Relaxed point defects in AsIn2Sb (I-42d)

Each is one defect in a periodic cell, named by the atoms that it adds and removes. Nearby atoms may have rearranged, and its site needn't be the most stable one. Unless it was free, the lattice is the bulk crystal's, which may come from another functional.

One As vacancy (As11In24Sb12, charge -3), relaxed in r2SCAN+rVV10:
47
Lattice="3.1534 -9.4601 -6.2843 3.1534 9.4601 -6.2843 9.4601 -3.1534 6.2843" pbc="T T T"
As 6.212 -3.016 -9.54
In 4.786 -4.599 -7.914
In 7.909 -1.771 -7.916
In 4.701 1.755 -7.902
As 3.166 -3.215 -6.273
As 9.47 -3.163 -6.266
Sb 6.312 -0.012 -6.344
Sb 6.206 -6.39 -6.205
In 4.335 -8.438 -5.018
In 14.55 -4.147 -4.957
In 4.576 4.867 -4.76
In 8.015 -4.789 -4.728
In 4.604 -1.589 -4.746
In 10.903 -1.525 -4.687
In 7.973 1.595 -4.724
As 3.238 -6.464 -3.26
Sb 6.329 -9.462 -3.174
As 3.201 0.02 -3.188
Sb 6.281 3.233 -3.169
As 9.462 6.271 -3.167
As 9.473 -6.34 -3.11
Sb 6.318 -3.168 -3.133
Sb 12.556 -3.17 -3.118
As 9.449 0.074 -3.123
In 4.638 -4.901 -1.622
In 7.895 -1.421 -1.553
In 4.71 1.499 -1.58
In 7.944 -7.852 -1.543
In 11.027 -4.882 -1.504
In 11.025 1.563 -1.544
In 7.934 4.836 -1.53
In 1.318 -0.81 -1.42
Sb 3.014 -2.979 -0.171
Sb 9.629 -9.648 -0.05
As 6.299 -6.338 -0.038
As 6.306 0.028 0.004
As 12.611 0.056 -0.015
Sb 9.447 -3.143 0.059
Sb 9.553 3.252 0.177
In 4.846 -1.628 1.537
In 11.164 -7.948 1.629
In 7.727 -4.819 1.603
In 11.195 -1.496 1.61
In 7.808 1.529 1.631
Sb 9.574 -6.206 3.23
Sb 9.387 -0.138 3.315
In 8.164 -2.38 4.944

One As vacancy (As11In24Sb12, charge +1), relaxed in r2SCAN+rVV10:
47
Lattice="3.1534 -9.4601 -6.2843 3.1534 9.4601 -6.2843 9.4601 -3.1534 6.2843" pbc="T T T"
As 6.299 -3.07 -9.506
Sb 9.439 -0.073 -9.423
As 6.247 3.131 -9.447
In 4.702 -4.531 -7.942
In 7.852 -1.762 -7.813
In 4.701 1.712 -7.83
Sb 6.201 -6.334 -6.326
As 9.446 -3.199 -6.276
Sb 6.278 -0.007 -6.259
As 9.45 3.141 -6.293
As 3.164 3.18 -6.276
In 14.529 -4.467 -4.885
In 4.5 -7.985 -4.728
In 7.973 -4.772 -4.721
In 4.547 -1.591 -4.688
In 10.881 -1.575 -4.719
In 8.013 1.578 -4.71
In 4.609 4.756 -4.699
As 9.451 -6.316 -3.157
Sb 12.648 -3.137 -3.197
As 9.463 0.015 -3.151
Sb 6.298 -3.149 -3.144
As 3.106 -0.009 -3.095
Sb 6.305 3.155 -3.128
As 9.52 6.29 -3.087
In 7.88 -7.763 -1.608
In 4.716 -4.888 -1.616
In 11.041 -4.862 -1.61
In 7.896 -1.425 -1.578
In 4.711 1.441 -1.567
In 11.029 1.444 -1.564
In 7.903 4.848 -1.553
In 1.418 -1.321 -1.489
In 11.244 -11.399 -1.423
Sb 9.515 -9.544 -0.041
As 12.603 -6.289 -0.031
Sb 3.125 -3.091 -0.005
Sb 9.483 -3.138 -0.021
As 6.333 0.025 -0.007
Sb 9.552 3.208 0.054
In 11.177 -7.884 1.529
In 7.753 -4.737 1.557
In 4.933 -1.577 1.578
In 11.216 -1.571 1.566
In 7.769 1.57 1.609
Sb 9.465 -6.303 3.151
Sb 9.468 -0.076 3.181

One As vacancy (As11In24Sb12, charge -1), relaxed in r2SCAN+rVV10:
47
Lattice="3.1534 -9.4601 -6.2843 3.1534 9.4601 -6.2843 9.4601 -3.1534 6.2843" pbc="T T T"
As 6.308 -3.123 -9.38
Sb 9.491 -0.076 -9.38
As 6.301 3.116 -9.43
In 4.747 -4.641 -7.85
In 7.941 -1.807 -7.78
In 4.697 1.774 -7.817
As 9.422 3.103 -6.351
Sb 6.302 -0.01 -6.301
As 3.18 3.252 -6.27
Sb 6.055 -6.542 -6.176
As 9.445 -3.264 -6.183
In 7.897 -4.877 -4.692
In 4.564 -1.591 -4.737
In 10.92 -1.582 -4.698
In 7.982 1.585 -4.697
In 4.64 4.862 -4.712
In 4.216 -8.35 -4.613
In 14.753 -4.254 -4.614
As 3.121 -0.003 -3.18
As 9.461 -6.339 -3.12
Sb 6.291 -3.145 -3.139
Sb 12.609 -3.136 -3.083
As 9.492 0.054 -3.144
Sb 6.3 3.21 -3.114
In 1.143 -1.076 -1.697
In 4.649 -4.826 -1.579
In 7.916 -1.413 -1.592
In 4.655 1.47 -1.583
In 7.96 -7.865 -1.55
In 11.019 -4.863 -1.545
In 11.033 1.541 -1.539
In 7.953 4.886 -1.534
Sb 9.65 -9.748 -0.12
Sb 2.975 -2.909 -0.146
As 6.361 0.099 -0.051
As 12.604 -6.346 -0.019
Sb 9.447 -3.137 0.029
Sb 9.714 3.413 0.129
In 11.176 -7.994 1.503
In 7.678 -4.794 1.533
In 4.884 -1.533 1.477
In 11.226 -1.505 1.546
In 7.85 1.691 1.535
Sb 9.473 -6.352 3.039
As 6.298 -3.147 3.072
Sb 9.452 -0.002 3.117
In 8.292 -2.154 4.614

One As vacancy (As11In24Sb12, charge -2, atomic moments summing to 0.5 μB), relaxed in r2SCAN+rVV10:
47
Lattice="3.1534 -9.4601 -6.2843 3.1534 9.4601 -6.2843 9.4601 -3.1534 6.2843" pbc="T T T"
As 6.259 -3.07 -9.453
Sb 9.476 -0.029 -9.423
In 4.786 -4.624 -7.87
In 4.697 1.771 -7.857
In 7.927 -1.784 -7.849
As 3.162 -3.205 -6.29
Sb 6.302 -0.009 -6.32
As 9.434 3.115 -6.335
As 3.162 3.23 -6.281
Sb 6.139 -6.475 -6.179
As 9.457 -3.209 -6.226
In 4.242 -8.369 -4.809
In 14.667 -4.215 -4.795
In 7.959 -4.834 -4.712
In 4.581 -1.587 -4.737
In 10.914 -1.558 -4.695
In 7.971 1.594 -4.71
In 4.602 4.859 -4.725
As 3.196 -6.391 -3.184
As 3.149 0.005 -3.176
As 9.467 -6.338 -3.108
Sb 6.307 -3.154 -3.139
Sb 12.591 -3.152 -3.105
As 9.469 0.063 -3.141
Sb 6.286 3.218 -3.134
In 4.65 -4.849 -1.595
In 7.909 -1.417 -1.576
In 1.204 -1.002 -1.589
In 4.679 1.476 -1.577
In 7.95 -7.86 -1.549
In 11.033 -4.871 -1.525
In 11.021 1.542 -1.541
In 7.943 4.867 -1.535
Sb 9.651 -9.709 -0.087
Sb 2.991 -2.944 -0.139
Sb 9.449 -3.141 0.041
As 6.336 0.058 -0.026
Sb 9.627 3.332 0.147
In 4.869 -1.571 1.517
In 11.182 -7.975 1.557
In 7.696 -4.798 1.562
In 11.205 -1.502 1.58
In 7.819 1.617 1.575
Sb 9.506 -6.304 3.11
As 6.312 -3.161 3.105
Sb 9.424 -0.053 3.211
In 8.269 -2.243 4.764

One As vacancy (As11In24Sb12, charge -4, atomic moments summing to 0.5 μB), relaxed in r2SCAN+rVV10:
47
Lattice="3.1534 -9.4601 -6.2843 3.1534 9.4601 -6.2843 9.4601 -3.1534 6.2843" pbc="T T T"
As 6.223 -3.077 -9.508
In 4.823 -4.641 -7.869
In 7.921 -1.755 -7.949
In 4.682 1.753 -7.926
Sb 6.312 -0.007 -6.36
As 3.184 -3.208 -6.278
As 9.494 -3.128 -6.293
Sb 6.249 -6.414 -6.168
In 4.204 -8.35 -5.091
In 14.697 -4.267 -5.06
In 8.051 -4.763 -4.756
In 4.6 -1.564 -4.737
In 10.937 -1.518 -4.696
In 7.98 1.584 -4.729
In 4.581 4.819 -4.741
Sb 6.263 -9.41 -3.248
As 3.221 -6.42 -3.24
Sb 6.319 -3.176 -3.15
Sb 12.638 -3.211 -3.212
As 9.473 -6.324 -3.115
As 3.144 -0.042 -3.132
As 9.447 0.047 -3.126
Sb 6.291 3.198 -3.149
In 7.883 -7.82 -1.579
In 4.643 -4.895 -1.596
In 7.889 -1.443 -1.552
In 4.695 1.458 -1.581
In 7.953 4.86 -1.559
In 11.077 -4.867 -1.548
In 11.006 1.547 -1.538
In 1.241 -0.9 -1.28
Sb 9.574 -9.544 -0.065
Sb 3.04 -3.04 -0.138
As 6.3 -6.314 -0.016
Sb 9.466 -3.162 0.043
As 6.293 -0.006 0.006
As 12.59 0.027 -0.005
Sb 9.524 3.246 0.159
In 11.15 -7.909 1.633
In 7.727 -4.786 1.628
In 4.827 -1.644 1.564
In 11.189 -1.53 1.64
In 7.787 1.533 1.607
Sb 9.551 -6.207 3.249
As 6.356 -3.123 3.157
Sb 9.391 -0.099 3.293
In 8.2 -2.238 5.045

One Sb vacancy (As12In24Sb11, charge -3), relaxed in r2SCAN+rVV10:
47
Lattice="3.1534 -9.4601 -6.2843 3.1534 9.4601 -6.2843 9.4601 -3.1534 6.2843" pbc="T T T"
As 6.403 -3.045 -9.337
As 6.238 2.985 -9.258
In 4.742 -4.486 -7.847
In 7.535 -1.063 -7.616
In 5.053 1.014 -7.518
As 9.328 -2.964 -6.398
Sb 6.314 -6.265 -6.286
As 3.339 2.961 -6.283
As 9.336 3.088 -6.306
Sb 6.29 6.265 -6.273
As 3.264 -3.055 -6.171
As 15.726 -3.139 -6.216
In 4.811 -0.939 -5.054
In 7.739 1.004 -5.108
In 8.026 -4.595 -4.752
In 4.619 -7.848 -4.655
In 14.296 -4.809 -4.675
In 10.862 -1.585 -4.69
In 4.573 4.678 -4.623
Sb 6.216 -2.972 -3.317
Sb 6.416 3.003 -3.284
As 9.452 -6.244 -3.187
Sb 6.356 -9.479 -3.145
Sb 12.616 -3.174 -3.122
As 3.122 -0.022 -3.102
As 9.456 0.035 -3.144
Sb 12.64 3.11 -3.111
As 9.466 6.269 -3.138
In 4.75 -4.831 -1.686
In 7.859 -7.664 -1.607
In 7.919 -1.482 -1.615
In 4.718 1.476 -1.608
In 7.762 4.867 -1.617
In 11.011 -11.169 -1.538
In 11.068 -4.925 -1.531
In 1.547 -1.411 -1.503
In 11.144 1.282 -1.536
Sb 9.472 3.125 -0.069
Sb 9.45 -9.401 0.023
Sb 9.446 -3.198 0.04
As 6.315 -0.014 -0.038
In 4.893 -1.603 1.546
In 7.727 1.587 1.542
In 11.282 -7.919 1.63
In 7.689 -4.847 1.557
In 11.185 -1.56 1.618
Sb 9.448 0.047 3.171

One Sb vacancy (As12In24Sb11, charge +1), relaxed in r2SCAN+rVV10:
47
Lattice="3.1534 -9.4601 -6.2843 3.1534 9.4601 -6.2843 9.4601 -3.1534 6.2843" pbc="T T T"
As 6.349 3.134 -9.395
As 6.389 -3.02 -9.297
In 4.798 -4.564 -7.863
In 8.014 -1.567 -7.716
In 4.951 1.731 -7.619
Sb 6.336 -6.312 -6.311
As 15.757 -3.147 -6.276
Sb 12.59 -0.015 -6.315
As 9.374 3.077 -6.285
As 3.165 3.201 -6.27
Sb 6.303 6.295 -6.292
As 9.524 -3.154 -6.228
In 7.593 1.228 -5.32
In 4.597 -7.873 -4.732
In 8.036 -4.742 -4.732
In 14.348 -4.703 -4.649
In 10.95 -1.557 -4.614
In 4.596 4.772 -4.629
In 4.302 -1.819 -4.467
As 9.307 0.055 -3.32
Sb 6.354 3.029 -3.302
Sb 6.348 -9.4 -3.157
As 9.493 -6.275 -3.149
Sb 6.376 -3.109 -3.146
As 3.118 0.063 -3.119
As 9.463 6.295 -3.146
Sb 12.743 -3.087 -2.978
In 10.961 1.421 -1.689
In 7.872 4.802 -1.653
In 11.048 -11.178 -1.581
In 7.898 -7.665 -1.572
In 4.782 -4.853 -1.585
In 11.03 -4.817 -1.57
In 7.932 -1.358 -1.57
In 4.8 1.451 -1.58
In 1.555 -1.436 -1.542
As 12.579 -6.357 -0.038
Sb 9.409 -3.167 0.01
As 6.31 -0.001 0.023
Sb 9.485 3.163 0.022
In 11.149 -1.549 1.532
In 11.14 -7.95 1.583
In 7.674 -4.794 1.561
In 4.873 -1.615 1.564
In 7.755 1.582 1.581
Sb 9.467 -6.308 3.123
Sb 9.484 0.026 3.155

One Sb vacancy (As12In24Sb11, charge -1), relaxed in r2SCAN+rVV10:
47
Lattice="3.1534 -9.4601 -6.2843 3.1534 9.4601 -6.2843 9.4601 -3.1534 6.2843" pbc="T T T"
As 6.31 -0.002 -12.554
As 6.476 -2.958 -9.162
As 6.218 2.937 -9.2
In 4.755 -4.52 -7.843
In 7.949 -1.279 -7.394
In 4.722 1.337 -7.359
Sb 6.302 -6.311 -6.287
As 9.495 -3.183 -6.291
Sb 6.294 6.3 -6.299
As 3.169 -3.179 -6.202
Sb 12.572 0.009 -6.24
As 3.163 3.196 -6.172
In 4.653 -1.083 -5.26
In 7.972 1.131 -5.298
In 4.57 -7.873 -4.656
In 7.98 -4.672 -4.707
In 14.42 -4.763 -4.619
In 10.915 -1.64 -4.625
In 4.629 4.78 -4.562
Sb 6.182 -2.922 -3.406
Sb 6.396 2.915 -3.355
As 9.448 -6.281 -3.182
As 3.153 -0.025 -3.227
As 9.409 0.016 -3.212
As 9.47 6.281 -3.152
Sb 6.331 -9.45 -3.125
Sb 12.672 -3.2 -3.051
Sb 12.616 3.139 -3.146
In 4.716 -4.788 -1.739
In 7.864 4.746 -1.687
In 7.891 -7.681 -1.593
In 7.845 -1.454 -1.647
In 1.582 -1.416 -1.587
In 4.698 1.424 -1.629
In 11.032 1.392 -1.595
In 10.996 -11.18 -1.519
In 11.042 -4.956 -1.545
As 6.255 -6.253 -0.102
Sb 9.449 -3.153 -0.043
As 6.282 -0.011 -0.025
Sb 9.503 3.155 0.035
In 7.733 -4.76 1.526
In 7.721 1.571 1.546
In 4.871 -1.606 1.564
In 11.113 -1.54 1.623
In 11.205 -7.993 1.686
Sb 9.418 0.042 3.198

One Sb vacancy (As12In24Sb11, charge -2, atomic moments summing to 0.5 μB), loosely relaxed in r2SCAN+rVV10:
47
Lattice="3.1534 -9.4601 -6.2843 3.1534 9.4601 -6.2843 9.4601 -3.1534 6.2843" pbc="T T T"
Sb 9.366 -0.079 -9.277
As 6.435 -3.002 -9.202
As 6.239 2.975 -9.229
In 4.731 -4.559 -7.872
In 7.665 -1.373 -7.219
In 4.943 1.388 -7.211
Sb 6.296 -6.329 -6.284
Sb 6.302 6.298 -6.294
As 3.152 -3.206 -6.238
As 9.497 -3.165 -6.24
Sb 12.574 -0.012 -6.24
As 3.162 3.209 -6.229
In 4.81 -1.216 -5.368
In 7.771 1.291 -5.366
In 8.007 -4.706 -4.702
In 4.594 -7.898 -4.626
In 14.394 -4.741 -4.614
In 10.919 -1.628 -4.578
In 4.584 4.775 -4.589
Sb 6.21 -2.965 -3.383
As 3.245 -0.072 -3.31
As 9.339 0.081 -3.287
Sb 6.382 2.998 -3.295
As 9.454 -6.324 -3.168
Sb 12.756 -3.116 -2.967
In 4.74 -4.791 -1.725
In 7.858 -1.425 -1.665
In 7.86 -7.726 -1.594
In 11.071 -4.935 -1.588
In 1.632 -1.409 -1.624
In 4.693 1.421 -1.648
In 10.997 1.403 -1.642
In 7.848 4.809 -1.64
In 11.016 -11.193 -1.518
As 6.287 -6.233 -0.094
Sb 9.475 -3.133 -0.07
As 0.033 -0.016 0.007
As 6.26 -0.022 -0.019
Sb 9.496 3.171 0.03
In 7.75 -4.726 1.511
In 7.727 1.559 1.529
In 4.819 -1.571 1.613
In 11.179 -1.557 1.588
In 11.211 -7.994 1.659
Sb 9.475 -6.308 3.118
As 6.315 -3.167 3.134
Sb 9.429 -0.005 3.158

One Sb vacancy (As12In24Sb11, charge -4, atomic moments summing to 0.6 μB), relaxed in r2SCAN+rVV10:
47
Lattice="3.1534 -9.4601 -6.2843 3.1534 9.4601 -6.2843 9.4601 -3.1534 6.2843" pbc="T T T"
As 6.387 -3.068 -9.35
Sb 9.408 -0.074 -9.336
As 6.25 3.054 -9.315
In 4.728 -4.511 -7.863
In 7.427 -1.241 -7.429
In 5.182 1.213 -7.402
Sb 6.313 -6.289 -6.289
As 9.395 -3.036 -6.337
As 3.277 3.026 -6.303
As 9.357 3.092 -6.295
Sb 6.29 6.269 -6.285
As 15.736 -3.152 -6.229
As 3.259 -3.059 -6.2
Sb 12.588 0.038 -6.248
In 4.966 -1.018 -5.165
In 7.613 1.075 -5.202
In 8.041 -4.645 -4.73
In 4.618 -7.865 -4.645
In 14.289 -4.777 -4.647
In 10.88 -1.61 -4.632
In 4.543 4.689 -4.643
Sb 6.235 -3.014 -3.3
Sb 6.404 3.037 -3.283
As 9.47 -6.279 -3.166
As 3.189 -0.074 -3.182
As 9.39 0.069 -3.21
Sb 12.629 3.126 -3.127
As 9.451 6.281 -3.145
Sb 12.713 -3.093 -3.028
In 4.772 -4.841 -1.671
In 7.842 -7.7 -1.605
In 11.096 -4.893 -1.557
In 7.914 -1.464 -1.63
In 11.081 1.302 -1.574
In 4.711 1.467 -1.645
In 7.778 4.856 -1.601
In 11 -11.181 -1.53
In 1.577 -1.396 -1.546
Sb 9.459 -3.176 0.019
As 6.292 -0.016 -0.04
Sb 9.475 3.14 -0.045
In 7.696 -4.812 1.542
In 7.729 1.571 1.534
In 11.274 -7.888 1.583
In 4.836 -1.566 1.578
In 11.218 -1.573 1.609
Sb 9.445 0.01 3.161

One In vacancy (As12In23Sb12, charge -3), relaxed in r2SCAN+rVV10:
47
Lattice="3.1534 -9.4601 -6.2843 3.1534 9.4601 -6.2843 9.4601 -3.1534 6.2843" pbc="T T T"
As 6.31 -3.148 -9.41
In 8.005 -1.624 -7.991
In 4.804 1.827 -7.934
In 4.86 -4.662 -7.745
As 3.161 -3.17 -6.289
As 9.445 -3.145 -6.323
Sb 6.302 -0.011 -6.343
As 3.16 3.154 -6.293
As 3.366 -9.278 -6.094
Sb 6.055 -6.535 -5.977
In 7.949 -4.794 -4.838
In 14.432 -4.656 -4.77
In 4.591 -1.564 -4.713
In 10.916 -1.596 -4.729
In 7.992 1.574 -4.737
In 4.599 4.766 -4.721
Sb 6.102 -9.247 -3.465
As 3.32 -6.491 -3.344
As 9.424 -6.299 -3.161
Sb 6.312 -3.178 -3.157
As 9.459 0.002 -3.158
Sb 12.644 -3.155 -3.138
As 3.155 0.002 -3.112
Sb 6.27 3.134 -3.116
In 7.798 -7.861 -1.688
In 4.625 -4.939 -1.658
In 11.043 -4.895 -1.588
In 7.859 -1.426 -1.58
In 11.036 1.454 -1.573
In 7.892 4.872 -1.586
In 11.127 -11.274 -1.465
In 1.502 -1.376 -1.492
In 4.617 1.526 -1.44
As 6.287 -6.331 -0.057
Sb 9.462 -9.452 -0.032
Sb 9.461 -3.152 -0.007
Sb 3.192 -3.142 -0.021
As 6.293 0.004 0.009
Sb 9.48 3.176 0.026
In 7.719 -4.767 1.542
In 11.245 -7.953 1.629
In 11.179 -1.568 1.6
In 7.748 1.571 1.596
In 4.83 -1.522 1.674
Sb 9.489 -6.301 3.133
As 6.35 -3.154 3.15
Sb 9.471 0.01 3.194

One In vacancy (As12In23Sb12, charge -2, atomic moments summing to 0.5 μB), relaxed in r2SCAN+rVV10:
47
Lattice="3.1534 -9.4601 -6.2843 3.1534 9.4601 -6.2843 9.4601 -3.1534 6.2843" pbc="T T T"
As 6.292 -3.171 -9.398
In 7.94 -1.603 -7.998
In 4.798 1.838 -7.931
In 4.835 -4.679 -7.731
As 9.445 -3.122 -6.354
As 3.162 -3.179 -6.27
Sb 6.283 -0.003 -6.327
As 3.155 3.157 -6.288
As 3.374 -9.29 -6.071
Sb 6.045 -6.578 -5.914
In 7.948 -4.776 -4.861
In 14.416 -4.662 -4.77
In 4.587 -1.571 -4.696
In 10.908 -1.596 -4.73
In 7.993 1.57 -4.731
In 4.593 4.761 -4.718
Sb 6.153 -9.24 -3.457
As 3.336 -6.509 -3.346
As 9.437 -6.277 -3.171
Sb 6.32 -3.182 -3.156
As 9.465 0.001 -3.158
Sb 12.65 -3.152 -3.136
As 3.159 0.002 -3.102
Sb 6.268 3.133 -3.117
In 7.811 -7.797 -1.681
In 4.634 -4.941 -1.668
In 11.054 -4.89 -1.59
In 7.878 -1.437 -1.591
In 11.035 1.453 -1.574
In 7.886 4.871 -1.597
In 11.133 -11.279 -1.468
In 1.5 -1.374 -1.499
In 4.615 1.531 -1.433
Sb 9.453 -9.466 -0.043
As 6.28 -6.318 -0.041
Sb 3.177 -3.156 -0.031
Sb 9.471 -3.154 -0.005
As 6.322 0.009 -0.005
Sb 9.477 3.176 0.023
In 7.725 -4.754 1.538
In 11.233 -7.964 1.62
In 11.187 -1.574 1.6
In 4.853 -1.536 1.598
In 7.753 1.578 1.596
Sb 9.485 -6.3 3.137
As 6.338 -3.143 3.153
Sb 9.476 -0.002 3.2

One interstitial As atom (As13In24Sb12, charge +1), loosely relaxed in r2SCAN+rVV10:
49
Lattice="3.1534 -9.4601 -6.2843 3.1534 9.4601 -6.2843 9.4601 -3.1534 6.2843" pbc="T T T"
As 6.347 -3.163 -9.474
In 4.741 -4.626 -7.982
In 5.006 1.685 -8.037
In 7.927 -1.752 -7.872
As 3.603 3.266 -6.488
Sb 6.332 -6.301 -6.397
As 9.493 -3.167 -6.296
Sb 6.361 -0.04 -6.303
Sb 12.552 0.031 -6.282
As 9.411 3.139 -6.292
In 4.664 -7.877 -4.818
In 7.924 -4.629 -4.779
In 4.532 -1.59 -4.834
In 14.335 -4.746 -4.708
In 10.873 -1.566 -4.711
In 8.052 1.539 -4.697
In 4.773 4.838 -4.714
In 10.668 -7.638 -4.589
As 3.273 -6.255 -3.303
Sb 6.305 -9.437 -3.163
Sb 6.177 -3.136 -3.227
Sb 12.667 -3.091 -3.172
Sb 6.33 3.112 -3.157
As 3.179 -0.069 -3.136
As 9.471 -0.033 -3.102
Sb 12.552 3.071 -3.124
As 9.343 6.266 -3.141
As 9.303 -6.04 -3.038
In 7.754 -1.454 -1.687
In 7.848 -7.7 -1.582
In 4.71 -4.869 -1.573
In 1.473 -1.453 -1.621
In 4.761 1.395 -1.587
In 10.846 -11.333 -1.456
In 11.097 -4.728 -1.542
In 7.873 4.781 -1.528
In 11.045 1.301 -1.441
As 12.59 -6.343 -0.111
Sb 3.213 -3.039 -0.067
Sb 9.24 -3.175 0.044
As 6.35 0.06 0.021
As 12.599 6.294 -0.003
Sb 9.467 3.1 0.067
As 9.517 -0.646 0.846
In 11.871 -1.509 1.409
In 11.161 -7.858 1.531
In 4.895 -1.498 1.556
In 7.628 -4.818 1.672
Sb 9.047 0.085 3.324

One interstitial As atom (As13In24Sb12, charge -1), relaxed in r2SCAN+rVV10:
49
Lattice="3.1534 -9.4601 -6.2843 3.1534 9.4601 -6.2843 9.4601 -3.1534 6.2843" pbc="T T T"
Sb 9.467 -0.007 -9.369
As 6.479 -3.051 -9.348
In 4.826 -4.521 -7.916
In 4.975 1.465 -7.897
In 8.046 -1.768 -7.695
As 3.386 2.858 -6.369
Sb 6.338 -6.282 -6.301
As 3.222 -3.167 -6.299
Sb 6.2 6.2 -6.286
Sb 6.477 -0.078 -6.153
As 9.399 3.131 -6.224
As 9.563 -3.129 -6.096
In 14.524 -4.698 -4.811
In 4.656 -7.871 -4.713
In 7.995 -4.709 -4.664
In 4.585 -1.559 -4.691
In 4.437 4.653 -4.735
In 10.959 -1.504 -4.567
In 8.012 1.645 -4.517
As 3.199 -6.329 -3.154
Sb 12.707 -3.249 -3.212
As 3.16 0.052 -3.161
Sb 6.314 -3.1 -3.091
Sb 6.252 3.295 -3.085
As 9.359 -6.27 -3.018
As 9.581 0.102 -3.009
In 11.175 -11.032 -1.692
In 4.741 -4.871 -1.558
In 11.095 -4.88 -1.565
In 1.642 -1.411 -1.581
In 4.766 1.437 -1.566
In 11.475 1.392 -1.566
In 7.853 -7.761 -1.456
In 7.921 -1.358 -1.517
In 7.92 5.063 -1.496
Sb 8.619 2.567 -0.69
As 0.078 0.096 -0.087
Sb 9.504 -9.501 0.001
Sb 9.465 -3.169 -0.015
As 6.121 -0.176 0.032
As 10.796 2.37 0.767
In 11.239 -7.906 1.526
In 11.173 -1.562 1.522
In 7.705 -4.719 1.555
In 4.722 -1.714 1.607
In 7.382 1.582 1.576
Sb 9.563 -6.239 3.036
Sb 9.494 0.2 2.961
As 6.36 -3.096 3.155

One interstitial As atom (As13In24Sb12, charge -3), relaxed in r2SCAN+rVV10:
49
Lattice="3.1534 -9.4601 -6.2843 3.1534 9.4601 -6.2843 9.4601 -3.1534 6.2843" pbc="T T T"
As 6.285 3.065 -9.423
As 6.179 -2.556 -9.047
In 4.847 1.187 -8.084
In 4.752 -4.448 -7.916
In 8.072 -1.61 -7.609
Sb 6.351 -6.253 -6.39
As 3.163 -3.158 -6.245
As 3.874 2.685 -6.208
As 9.398 3.116 -6.194
As 9.532 -3.108 -6.114
Sb 6.513 0.058 -6.087
Sb 6.046 6.106 -6.125
In 14.544 -4.711 -4.993
In 4.66 -7.804 -4.753
In 7.96 -4.698 -4.665
In 4.667 -1.559 -4.714
In 10.931 -1.485 -4.588
In 3.964 4.893 -4.384
In 8.034 1.693 -4.348
Sb 12.575 -3.423 -3.461
Sb 6.331 -9.457 -3.16
As 3.206 0.013 -3.159
Sb 6.147 3.425 -3.202
As 9.358 -6.308 -3.079
Sb 6.263 -3.165 -3.021
As 9.697 0.101 -2.934
In 11.174 -11.005 -1.768
In 11.06 -4.905 -1.589
In 1.717 -1.468 -1.575
In 7.956 -1.388 -1.557
In 4.839 1.475 -1.649
In 7.832 -7.754 -1.488
In 4.607 -4.924 -1.45
In 7.832 5.049 -1.535
In 11.769 1.039 -1.423
Sb 8.718 2.588 -0.795
As 0.124 0.138 -0.168
Sb 9.501 -9.497 -0.028
Sb 9.5 -3.161 0.024
As 6.161 -0.152 -0.021
As 10.912 2.304 0.713
In 11.351 -1.541 1.441
In 4.732 -1.73 1.507
In 7.47 1.615 1.475
In 11.185 -7.896 1.584
In 7.74 -4.752 1.592
Sb 9.559 0.19 2.882
As 6.331 -3.097 3.133
Sb 9.509 -6.312 3.165

One interstitial As atom (As13In24Sb12, charge +2, atomic moments summing to 0.5 μB), loosely relaxed in r2SCAN+rVV10:
49
Lattice="3.1534 -9.4601 -6.2843 3.1534 9.4601 -6.2843 9.4601 -3.1534 6.2843" pbc="T T T"
As 6.316 -3.16 -9.41
Sb 9.465 0.009 -9.407
In 4.804 1.76 -7.853
In 7.899 -1.702 -7.766
In 4.617 -4.631 -7.746
As 3.163 -9.383 -6.254
Sb 6.38 -6.24 -6.296
As 3.148 -3.079 -6.259
As 9.509 -3.127 -6.257
Sb 6.319 0.037 -6.264
As 4.322 7.668 -4.975
In 4.648 -7.764 -4.694
In 8.079 -4.682 -4.685
In 14.05 -4.706 -4.707
In 4.619 -1.542 -4.697
In 10.904 -1.527 -4.697
In 8.06 1.59 -4.716
In 4.622 4.601 -4.723
As 3.208 0.066 -3.165
As 9.478 -6.294 -3.14
As 3.172 -6.244 -3.149
Sb 6.35 -3.1 -3.145
Sb 12.572 -3.068 -3.056
As 9.477 0.031 -3.142
Sb 6.364 3.15 -3.121
In 10.937 -11.079 -1.693
In 1.616 -1.406 -1.711
In 7.937 -7.737 -1.566
In 4.881 -4.943 -1.643
In 11.011 -4.86 -1.552
In 7.908 -1.385 -1.562
In 11.054 1.444 -1.573
In 4.762 1.456 -1.555
In 7.879 4.936 -1.585
Sb 3.237 -3.187 -0.075
Sb 9.399 3.123 -0.073
Sb 9.506 -9.436 0.038
As 6.359 -6.32 0.005
Sb 9.458 -3.125 -0.003
As 6.315 0.012 -0.004
As 12.622 -0.006 -0.043
In 11.207 -1.579 1.536
In 11.196 -7.811 1.595
In 7.754 -4.694 1.556
In 4.878 -1.546 1.553
In 7.718 1.589 1.574
Sb 9.433 -6.285 3.135
As 6.286 -3.151 3.098
Sb 9.5 0.013 3.096
